Relaxed point defects in NaCa2CoN3 (Cmcm)

Each is one defect in a periodic cell, named by the atoms that it adds and removes. Nearby atoms may have rearranged, and its site needn't be the most stable one. Unless it was free, the lattice is the bulk crystal's, which may come from another functional.

One N vacancy (Ca32Co16N47Na16, net moment 1 μB), relaxed in r2SCAN:
111
Lattice="-8.7174 0.0209 -9.7863 -17.4348 0 0 17.4348 9.7895 9.7654" pbc="T T T"
Na -17.449 1.04 -8.564
Na -8.703 1.04 -8.564
Ca -19.825 1.233 -6.139
Ca -15.054 1.223 -6.117
Ca -11.098 1.223 -6.117
Ca -6.327 1.233 -6.139
N -17.429 1.352 -6.107
N -8.723 1.352 -6.107
Co -17.434 3.066 -6.124
Co -8.718 3.066 -6.124
N -19.082 3.678 -6.131
N -15.783 3.656 -6.129
N -10.369 3.656 -6.129
N -7.071 3.678 -6.131
Na -17.436 1.036 -3.669
Na -8.716 1.036 -3.669
N -14.727 1.27 -3.675
N -11.426 1.27 -3.675
N -6.009 1.271 -3.667
N -2.708 1.271 -3.667
Co -13.076 1.866 -3.681
Co -4.359 1.867 -3.66
N -13.076 3.584 -3.699
N -4.359 3.584 -3.667
Ca -15.455 3.701 -3.683
Ca -10.697 3.701 -3.683
Ca -6.738 3.703 -3.674
Ca -1.979 3.703 -3.674
Na -13.076 5.942 -3.672
Na -4.359 5.943 -3.675
Na -13.076 3.837 -1.28
Ca -15.049 1.217 -1.205
Ca -11.103 1.217 -1.205
Ca -6.335 1.214 -1.227
Ca -2.382 1.214 -1.227
N -8.708 1.341 -1.225
N -0.01 1.341 -1.225
Co -8.718 3.056 -1.233
Co 0 3.056 -1.233
N -7.066 3.647 -1.231
N -1.651 3.647 -1.231
N -10.367 3.664 -1.227
N 1.65 3.664 -1.227
Na -4.359 3.884 -1.231
Ca -10.692 6.116 -1.235
Ca -6.738 6.125 -1.23
Ca -1.98 6.125 -1.23
Ca 1.975 6.116 -1.235
N -4.359 6.24 -1.22
N 4.359 6.211 -1.182
Co 4.359 7.935 -1.236
Co -4.359 7.956 -1.241
N -6.011 8.549 -1.245
N -2.706 8.549 -1.245
N 2.712 8.542 -1.245
N 6.005 8.542 -1.245
N -14.803 1.334 1.219
N -11.349 1.334 1.219
N -6.008 1.257 1.223
N -2.709 1.257 1.223
Co -13.076 1.692 1.225
Co -4.359 1.854 1.222
N -4.359 3.571 1.209
Ca -10.602 3.664 1.216
Ca -6.731 3.69 1.215
Ca -1.986 3.69 1.215
Ca 1.885 3.664 1.216
Na -4.359 5.943 1.218
Na 4.359 6.019 1.225
N -10.376 6.136 1.213
N 1.659 6.136 1.213
N -7.077 6.162 1.215
N -1.64 6.162 1.215
Co -8.726 6.754 1.212
Co 0.009 6.754 1.212
N -8.724 8.47 1.191
N 0.006 8.47 1.191
Ca -6.342 8.637 1.203
Ca -2.375 8.637 1.203
Ca 2.376 8.604 1.202
Ca 6.341 8.604 1.202
N 4.359 6.201 3.649
Co -4.359 7.947 3.647
Co 4.359 7.926 3.64
N -6.011 8.539 3.646
N -2.706 8.539 3.646
N 2.712 8.531 3.644
N 6.006 8.531 3.644
Na -0.006 8.78 3.645
Na 8.724 8.78 3.645
Na 4.359 3.833 3.712
Na -4.359 3.873 3.657
Ca -6.738 6.114 3.657
Ca -1.98 6.114 3.657
Ca 1.976 6.106 3.662
Ca 6.742 6.106 3.662
N -4.359 6.23 3.666
N -1.652 6.154 6.105
N 1.65 6.154 6.112
N 7.068 6.154 6.112
N 10.37 6.154 6.105
Co -0.001 6.75 6.106
Co 8.719 6.75 6.106
N -0.001 8.467 6.085
N 8.718 8.467 6.085
Ca -2.379 8.592 6.09
Ca 2.378 8.591 6.099
Ca 6.339 8.591 6.099
Ca 11.096 8.592 6.09
Na 0.004 8.769 8.535
Na 8.713 8.769 8.535
